Relaxed structures: amorphous Ge9Se84Te7

A learned potential made each cell by melting and quenching, and DFT then relaxed it at 0 K.

A cell of the glass, with its volume free (Ge9Se84Te7), relaxed in r2SCAN+rVV10:
100
Lattice="14.6197 0 0 0 14.6197 0 0 0 14.6197" pbc="T T T"
Se 9.455 2.665 0.27
Se 5.154 2.581 0.412
Ge 4.155 4.751 0.476
Se 9.16 11.152 0.65
Se 1.829 4.489 0.825
Se 12.647 4.606 0.766
Se 8.58 4.779 0.833
Te 10.669 6.452 0.807
Se 8.266 7.953 0.973
Se 13.513 10.231 1.109
Te 5.038 8.367 1.291
Se 2.374 0.002 1.409
Se 0.151 0.932 1.38
Se 13.499 7.904 1.429
Se 2.537 8.989 1.476
Se 5.374 13.405 1.463
Se 10.224 1.524 2.197
Se 4.907 6.041 2.32
Se 8.475 14.505 2.451
Te 9.819 11.332 3.105
Te 12.854 3.846 3.151
Ge 8.722 8.099 3.268
Se 4.946 12.138 3.366
Se 10.911 9.061 3.541
Se 14.154 0.742 3.609
Se 9.248 4.24 3.647
Se 2.281 9.687 3.691
Se 2.604 12.018 3.702
Se 12.616 13.574 3.665
Se 3.701 3.449 4.105
Se 1.54 6.325 4.326
Se 7.343 9.75 4.285
Se 13.94 11.782 4.437
Se 7.489 0.23 4.548
Se 12.44 5.948 4.535
Se 8.014 6.109 4.487
Se 5.655 8.167 4.911
Te 5.978 3.112 5.035
Se 11.101 1.733 5.306
Se 3.256 5.341 5.556
Ge 14.446 5.562 5.785
Se 9.747 3.567 5.923
Se 7.985 12.932 5.919
Se 14.397 3.207 6.229
Se 14.353 12.209 6.705
Se 4.964 11.224 6.827
Se 1.826 13.327 6.907
Se 5.438 1.476 6.981
Se 10.817 7.829 7.025
Se 1.936 2.546 7.114
Ge 5.975 8.1 7.263
Se 11.941 9.824 7.447
Se 11.898 1.166 7.469
Se 14.301 6.88 7.747
Se 11.105 13.59 7.721
Se 3.615 7.852 7.763
Se 3.11 10.204 7.827
Se 8.785 13.793 7.929
Se 6.706 10.203 8.095
Se 12.122 6.214 8.24
Se 7.327 6.41 8.189
Se 1.438 0.605 8.273
Se 6.802 2.389 8.672
Se 4.64 5.383 9.428
Se 8.654 8.075 9.562
Ge 11.917 10.04 9.852
Se 2.386 4.875 10.141
Se 13.363 11.972 10.103
Se 13.463 1.573 10.175
Se 9.539 4.588 10.165
Se 0.857 10.971 10.151
Se 5.438 3.293 10.302
Se 5.494 12.25 10.6
Se 13.095 8.123 10.681
Se 9.898 10.297 10.909
Se 9.628 2.37 11.002
Te 1.779 7.114 11.078
Se 7.451 7.492 11.56
Se 4.886 10.184 11.576
Se 0.154 0.276 11.673
Ge 11.903 2.458 11.766
Se 12.526 4.759 11.966
Se 10.353 5.654 12.107
Se 3.414 0.291 12.253
Te 8.954 13.358 12.293
Se 1.199 10.451 12.43
Se 6.916 9.473 12.605
Ge 5.275 13.48 12.614
Ge 13.859 9.062 12.689
Se 13.024 13.852 12.829
Se 7.077 0.381 12.887
Se 4.848 5.615 12.996
Se 3.593 7.567 12.965
Se 1.5 3.028 13.633
Se 12.131 1.195 13.803
Se 12.127 10.21 13.807
Se 0.052 7.269 14.038
Ge 3.167 1.454 14.312
Se 5.001 11.81 14.296
Se 10.18 13.228 14.475

A cell of the glass, with its volume free (Ge9Se84Te7), relaxed in r2SCAN+rVV10:
100
Lattice="14.6147 0 0 0 14.6147 0 0 0 14.6147" pbc="T T T"
Se 11.822 8.192 0.015
Se 9.841 12.181 0.083
Se 11.517 2.497 0.156
Se 1.476 4.819 0.315
Se 11.633 4.856 0.323
Se 9.268 1.854 0.47
Se 5.436 0.787 0.599
Se 4.461 2.991 0.755
Ge 1.969 10.301 0.784
Se 11.606 13.389 1.034
Se 0.737 12.299 1.106
Se 4.124 7.488 1.167
Se 7.84 12.651 1.188
Se 0.406 8.62 1.431
Ge 2.63 13.643 1.447
Ge 1.902 6.776 1.589
Se 7.403 9.048 1.712
Se 4.098 10.398 1.871
Se 11.034 8.988 2.046
Se 1.82 1.201 2.08
Se 13.08 5.313 2.147
Se 14.116 0.938 2.242
Se 9.141 7.701 2.572
Se 6.546 5.408 2.898
Se 7.666 11.064 2.936
Se 4.128 12.579 2.937
Ge 5.263 3.403 2.953
Se 12.216 12.167 2.98
Se 6.723 1.61 3.499
Se 10.327 2.665 3.744
Se 1.706 3.902 3.768
Se 11.723 5.997 3.949
Se 1.412 6.226 3.868
Ge 13.946 0.091 4.471
Se 11.749 13.759 4.615
Se 0.894 12.931 4.698
Ge 8.228 2.948 4.797
Se 3.729 3.352 4.792
Se 8.555 13.777 4.879
Se 13.762 8.836 4.985
Se 7.381 5.141 5.106
Se 11.584 4.002 5.187
Se 9.627 9.493 5.441
Se 5.965 9.807 5.58
Te 6.265 13.635 5.854
Se 4.07 6.779 6.039
Te 1.361 9.611 5.975
Se 14.499 1.756 6.097
Se 2.17 14.052 6.397
Se 9.674 0.345 6.703
Se 3.524 12.178 6.838
Se 10.497 7.794 6.895
Se 5.924 7.85 6.931
Se 8.195 2.101 7.029
Ge 12.664 8.837 7.123
Se 9.364 11.153 7.071
Se 2.195 7.536 7.249
Se 12.544 11.246 7.286
Te 6.801 11.365 7.5
Se 13.883 0.456 7.966
Se 11.871 1.719 8.433
Se 8.179 5.381 8.366
Se 3.313 2.019 8.525
Se 2.023 3.996 8.475
Se 13.851 7.797 8.818
Se 6.162 4.369 8.914
Te 11.987 5.652 8.88
Se 2.785 11.358 8.957
Se 9.815 3.996 9.424
Te 8.649 13.269 9.41
Se 11.945 11.744 9.477
Se 6.869 0.503 9.914
Se 5.037 6.111 10.185
Se 14.132 12.514 10.17
Ge 2.978 4.879 10.482
Se 4.393 12.039 10.533
Se 7.366 9.695 10.558
Se 2.703 1.298 10.655
Se 12.051 2.072 10.778
Se 11.554 8.604 11.234
Se 11.814 6.228 11.341
Se 1.689 6.709 11.279
Se 5.184 10.015 11.428
Se 8.525 11.556 11.359
Se 10.569 0.541 11.813
Se 3.724 3.05 11.848
Se 14.439 3.338 12.097
Se 6.801 0.616 12.249
Se 8.822 4.219 12.189
Se 0.158 9.621 12.311
Se 13.694 13.175 12.299
Ge 8.812 1.906 12.698
Te 14.54 5.587 12.938
Se 10.094 8.739 13.041
Se 2.333 10.233 13.045
Te 4.636 6.668 13.294
Se 13.282 11.018 13.375
Se 7.132 6.844 13.725
Se 3.862 14.142 14.037
Se 7.96 4.78 14.449

A cell of the glass, with its volume free (Ge9Se84Te7), relaxed in r2SCAN+rVV10:
100
Lattice="14.6088 0 0 0 14.6088 0 0 0 14.6088" pbc="T T T"
Se 7.209 5.305 0.03
Se 10.794 5.015 0.217
Se 5.807 7.161 0.241
Se 8.646 13.606 0.29
Se 13.156 5.163 0.495
Se 12.398 13.325 0.798
Se 2.178 5.957 0.885
Se 1.163 0.077 1.124
Se 5.011 13.749 1.129
Se 3.405 9.67 1.361
Se 14.535 12.67 1.476
Se 1.709 8.113 1.77
Se 9.974 6.331 1.956
Te 12.611 9.456 2.16
Se 9.662 2.507 2.366
Se 13.355 4.456 2.711
Se 13.087 2.122 2.789
Se 5.289 2.517 2.845
Se 2.297 4.793 2.914
Te 7.591 10.684 2.891
Se 0.615 1.205 3.107
Se 4.571 4.672 3.457
Se 3.137 12.44 3.691
Te 8.89 0.606 3.759
Se 11.231 10.783 3.789
Te 9.751 4.597 4.091
Se 9.359 9.38 4.128
Se 7.713 6.239 4.297
Se 4.776 9.029 4.461
Se 6.894 12.235 4.849
Se 2.944 14.46 4.93
Te 5.111 1.171 4.992
Se 2.471 8.663 5.043
Ge 4.732 11.316 5.088
Se 13.959 8.47 5.153
Se 10.845 0.099 5.295
Se 0.383 11.726 5.468
Se 12.986 6.39 5.761
Se 1.059 3.949 5.999
Se 8.559 3.116 6.197
Se 10.939 7.282 6.475
Se 14.058 0.431 6.594
Se 7.323 6.465 6.606
Ge 2 10.351 6.689
Se 3.85 6.236 6.837
Ge 10.415 1.865 6.887
Se 12.002 3.65 6.961
Se 13.139 11.762 6.959
Se 5.813 4.811 7.178
Ge 14.141 2.693 7.308
Ge 13.489 9.466 7.319
Se 3.992 11.437 7.343
Se 7.106 0.23 7.594
Se 2.24 4.99 7.891
Se 7.754 10.85 7.933
Se 1.295 14.432 7.947
Se 9.681 12.046 8.348
Se 11.752 8.288 8.464
Se 0.932 9.336 8.535
Se 5.005 14.543 8.621
Se 4.062 2.011 9.044
Se 5.761 8.324 8.965
Se 10.573 1.051 9.126
Ge 8.752 14.115 9.158
Se 9.802 5.038 9.499
Se 0.243 2.816 9.61
Se 7.68 9.336 9.835
Se 0.397 0.473 9.979
Se 14.088 6.487 10.02
Se 4.002 8.523 10.534
Se 6.474 4.309 10.644
Se 3.243 10.792 10.672
Se 3.563 5.37 10.761
Se 8.095 5.98 10.761
Se 11.349 4.197 11.046
Se 7.529 14.097 11.191
Se 3.585 2.259 11.454
Se 13.812 10.297 11.503
Te 1.273 5.616 11.717
Se 12.445 6.154 11.684
Se 10.902 12.437 11.847
Se 3.79 14.499 12.051
Se 0.096 12.372 12.155
Se 12.657 1.118 12.368
Se 4.079 11.541 12.705
Ge 9.375 14.035 12.667
Se 1.753 7.961 12.758
Ge 12.73 13.429 13.021
Te 5.539 3.957 13.119
Se 6.543 8.662 13.193
Se 14.213 8.815 13.265
Se 10.579 1.371 13.43
Se 10.214 8.515 13.69
Se 6.742 1.846 13.882
Ge 4.542 0.833 14.117
Se 8.268 9.832 14.22
Se 2.419 11.1 14.32
Se 11.594 10.212 14.525
Se 6.574 12.55 14.47
Se 3.046 2.523 14.575

A cell of the glass, with its volume free (Ge9Se84Te7), relaxed in r2SCAN+rVV10:
100
Lattice="14.6995 0 0 0 14.6995 0 0 0 14.6995" pbc="T T T"
Se 12.122 10.237 0.053
Se 7.755 7.68 0.247
Se 2.873 9.637 0.359
Te 0.557 12.725 0.575
Se 2.038 2.291 0.73
Se 10.75 11.844 0.917
Se 3.75 3.844 1.168
Se 10.516 6.227 1.37
Se 7.247 13.815 1.476
Se 6.955 1.446 1.624
Te 2.635 6.094 1.566
Se 9.009 4.564 2.102
Se 6.809 5.404 2.06
Se 3.638 10.97 2.134
Te 14.381 4.676 2.29
Se 0.176 14.523 2.339
Se 2.272 0.822 2.629
Se 9.523 10.703 2.613
Se 13.626 7.158 2.687
Se 11.716 0.236 2.866
Se 12.055 3.839 3.093
Se 6.537 9.066 3.414
Te 5.405 1.886 3.641
Se 9.578 0.034 3.767
Se 4.3 9.615 3.928
Se 6.655 6.8 4.007
Se 12.731 1.896 4.229
Se 10.089 7.328 4.237
Se 10.817 11.291 4.48
Se 14.464 10.155 4.596
Se 12.454 7.406 4.674
Se 1.415 11.809 4.777
Se 3.336 5.377 5.024
Se 6.64 0.575 5.403
Se 5.585 13.148 5.372
Se 1.709 3.723 5.487
Se 9.644 13.046 5.474
Te 10.009 5.119 5.632
Se 7.654 4.281 5.728
Se 2.498 0.195 5.791
Se 13.167 13.927 6.014
Ge 0.718 13.397 6.41
Se 0.207 6.808 6.728
Ge 0.281 9.171 6.737
Se 3.98 13.452 7.031
Ge 2.528 6.369 7.079
Se 7.684 9.084 7.059
Se 2.531 9.97 7.063
Se 13.205 3.396 7.188
Se 6.337 5.527 7.317
Se 2.685 2.761 7.396
Se 13.018 10.239 7.633
Se 11.37 2.095 7.908
Ge 12.649 0.093 8.186
Se 9.162 10.522 8.18
Se 3.465 8.164 8.295
Se 7.696 14.172 8.305
Ge 7.826 7.066 8.359
Se 10.006 6.07 8.575
Se 0.95 12.918 8.721
Se 2.778 4.754 8.764
Se 5.424 11.091 8.87
Se 13.483 4.63 9.24
Ge 7.589 11.975 9.279
Se 0.029 0.332 9.36
Se 11.156 13.343 9.367
Se 9.466 0.254 9.647
Se 12.39 9.781 9.857
Se 7.328 3.41 10.116
Se 6.728 7.291 10.451
Se 0.641 7.151 10.596
Se 13.671 2.974 10.827
Se 4.429 11.811 10.898
Se 10.226 6.156 10.997
Se 1.699 9.391 11.082
Ge 8.009 5.428 11.249
Se 13.31 11.471 11.199
Se 4.726 14.119 11.19
Se 11.4 2.527 11.528
Se 8.216 12.195 11.558
Se 3.582 3.625 11.653
Se 13.393 7.224 11.751
Ge 6.988 2.711 12.358
Se 0.199 10.262 12.541
Ge 6.688 13.79 12.535
Se 1.711 4.342 12.875
Se 10.783 9.181 12.937
Se 4.785 2.073 12.986
Se 8.236 0.84 13.066
Se 14.481 13.99 13.223
Se 12.139 14.151 13.442
Se 7.713 4.662 13.488
Te 8.426 9.686 13.464
Se 4.701 9.399 13.586
Se 2.197 6.485 13.711
Te 11.807 1.947 13.946
Se 11.293 5.281 13.923
Se 13.592 5.916 13.891
Se 5.671 7.298 13.868
Se 5.72 13.006 14.587

A cell of the glass, with its volume free (Ge9Se84Te7), relaxed in r2SCAN+rVV10:
100
Lattice="14.6025 0 0 0 14.6025 0 0 0 14.6025" pbc="T T T"
Se 2.347 2.043 0.058
Se 8.386 5.787 0.1
Te 9.399 13.963 0.14
Se 7.095 0.522 0.634
Se 13.265 7.934 0.717
Se 12.768 14.104 0.673
Se 0.367 13.287 0.846
Se 9.718 4.06 1.009
Se 5.609 3.588 1.309
Se 1.764 9.614 1.264
Se 5.701 9.204 1.406
Se 9.107 11.82 1.464
Se 4.274 5.538 1.843
Se 13.28 3.357 2.036
Se 2.069 4.841 1.96
Ge 12.566 1.094 2.457
Te 3.609 8.619 2.738
Se 3.216 13.31 2.773
Se 6.719 0.121 2.897
Se 10.241 0.885 2.94
Se 13.254 6.916 2.854
Se 5.518 12.68 2.885
Se 0.462 10.565 2.967
Se 7.508 6.614 3.16
Se 11.37 10.462 3.606
Se 2.299 3.181 3.727
Ge 14.549 2.934 4.015
Se 9.403 5.567 3.987
Ge 14.249 8.654 4.116
Se 14.021 0.625 4.275
Se 8.424 3.489 4.752
Se 9.416 10.265 4.778
Se 4.508 5.289 4.919
Se 2.392 13.149 4.931
Se 10.233 2.087 5.032
Se 6.115 7.123 5.036
Se 1.114 7.396 5.492
Se 12.826 9.99 5.468
Se 11.442 13.441 5.739
Se 3.273 0.642 5.784
Se 13.693 4.281 5.783
Se 9.296 12.51 5.861
Te 5.978 12.401 6.182
Se 7.309 0.075 6.26
Te 4.276 9.335 6.477
Se 4.293 4.372 7.064
Se 12.262 7.583 7.256
Se 0.585 3.629 7.466
Se 8.454 6.018 7.528
Se 14.551 8.035 7.478
Se 2.269 5.248 7.927
Se 9.258 8.156 8.039
Te 2.364 0.88 8.111
Se 6.321 1.247 8.054
Se 2.856 10.69 8.119
Ge 11.989 13.4 8.071
Se 9.908 2.595 8.228
Se 5.843 8.681 8.405
Se 13.321 0.733 8.521
Se 13.198 11.384 8.5
Se 6.757 11.975 8.582
Ge 10.012 4.875 8.892
Se 12.199 5.772 8.922
Se 9.904 13.645 9.254
Ge 5.822 13.96 9.432
Se 3.454 13.692 9.545
Se 4.296 7.402 9.562
Ge 11.589 1.847 9.724
Te 2.327 9.053 10.008
Se 5.462 3.902 10.164
Se 9.728 10.699 10.219
Se 9.342 8.377 10.476
Ge 12.145 10.655 10.489
Se 12.84 8.397 10.927
Te 6.918 5.878 10.952
Se 12.482 3.575 11.122
Se 10.723 0.182 11.177
Se 9.284 4.992 11.185
Se 1.827 3.974 11.368
Se 0.402 12.645 11.36
Se 6.773 13.802 11.614
Se 0.401 0.342 11.867
Se 7.141 1.462 12.047
Se 4.975 2.458 11.967
Se 2.683 6.051 12.132
Se 3.193 11.248 12.332
Se 13.052 11.834 12.403
Se 14.558 9.001 12.534
Se 5.323 10.3 12.488
Se 12.103 2.334 13.132
Se 0.805 3.223 13.342
Se 0.774 6.903 13.283
Se 10.337 9.306 13.434
Se 9.868 2.57 13.786
Se 5.262 8.37 13.833
Se 3.667 13.258 13.757
Ge 1.669 14.504 13.847
Se 6.497 4.51 13.959
Se 11.154 7.341 14.439
Se 8.442 10.163 14.526

A cell of the glass, with its volume free (Ge9Se84Te7), relaxed in r2SCAN+rVV10:
100
Lattice="14.7017 0 0 0 14.7017 0 0 0 14.7017" pbc="T T T"
Ge 9.377 3.15 0.023
Se 9.133 0.8 0.133
Ge 1.102 3.919 0.139
Se 5.887 7.944 0.223
Se 11.514 3.913 0.723
Se 13.224 0.566 0.887
Se 1.891 11.073 0.964
Se 7.633 4.081 1.342
Se 4.059 5.023 1.401
Se 4.171 10.936 1.405
Se 1.517 2.014 1.482
Se 0.133 5.66 1.525
Se 1.172 8.871 1.452
Se 12.227 12.097 1.528
Te 12.126 9.657 2.186
Ge 9.01 0.752 2.494
Se 10.689 6.734 2.613
Se 7.415 13.684 2.589
Se 3.803 14.233 2.574
Ge 3.157 3.173 2.704
Se 8.724 8.008 3.063
Se 14.406 9.254 3.236
Se 8.608 2.975 3.306
Se 14.61 4.461 3.52
Se 11.022 0.096 3.646
Se 1.682 13.486 3.564
Se 4.473 1.411 3.716
Se 4.246 10.743 3.8
Se 5.591 8.837 3.996
Se 4.158 6.964 4.068
Se 9.834 11.618 4.437
Se 2.051 4.361 4.511
Se 11.172 5.422 4.497
Se 7.857 12.849 4.72
Se 9.126 9.395 4.926
Se 1.419 0.576 5.122
Se 7.592 5.372 5.206
Se 11.049 1.722 5.351
Se 12.958 6.529 5.538
Se 7.065 1.499 5.902
Se 1.433 8.567 5.907
Ge 4.249 6.458 6.421
Se 4.295 13.666 6.507
Se 12.324 9.969 6.636
Te 14.181 14.666 6.601
Ge 6.752 3.725 6.719
Te 5.296 11.324 6.753
Se 4.391 4.103 6.86
Se 1.577 10.671 6.962
Te 8.08 6.965 7.096
Se 9.884 0.745 7.171
Se 14.43 4.057 7.174
Se 11.898 7.758 7.283
Se 2.163 6.952 7.459
Se 5.786 0.391 7.62
Se 5.714 7.818 7.706
Se 12.016 4.053 7.816
Ge 14.216 10.26 8.084
Se 0.696 2.484 8.521
Se 0.764 13.528 8.614
Se 8.04 4.105 8.702
Te 11.686 0.263 8.868
Se 8.796 12.168 9.043
Se 4.999 11.202 9.295
Se 14.352 8.309 9.43
Se 13.848 12.116 9.535
Se 11.902 2.78 9.706
Se 7.906 1.946 9.785
Te 7.377 10.294 9.793
Se 4.057 3.09 10.048
Se 10.427 9.101 10.032
Se 1.88 3.864 10.164
Se 1.706 9.017 10.397
Se 4.897 14.179 10.603
Se 10.132 6.928 10.873
Se 12.234 5.938 11.043
Se 9.313 13.364 11.222
Se 6.561 6.489 11.36
Se 13.549 0.104 11.729
Se 4.663 7.751 11.738
Se 4.403 1.537 11.798
Se 7.19 2.633 11.888
Se 11.158 10.362 11.986
Se 2.047 12.476 12.169
Se 11.535 1.166 12.348
Se 4.373 12.66 12.284
Se 9.295 3.796 12.462
Se 1.107 9.131 12.652
Se 8.053 12.352 12.756
Se 14.553 3.268 12.953
Se 0.472 6.845 12.998
Se 5.604 9.416 13.122
Se 12.876 6.786 13.185
Se 9.44 10.34 13.439
Te 7.549 6.307 13.822
Ge 14.135 13.935 13.884
Se 1.784 14.097 13.927
Se 3.254 4.477 13.965
Ge 12.686 2.346 14.094
Se 13.359 11.706 14.164
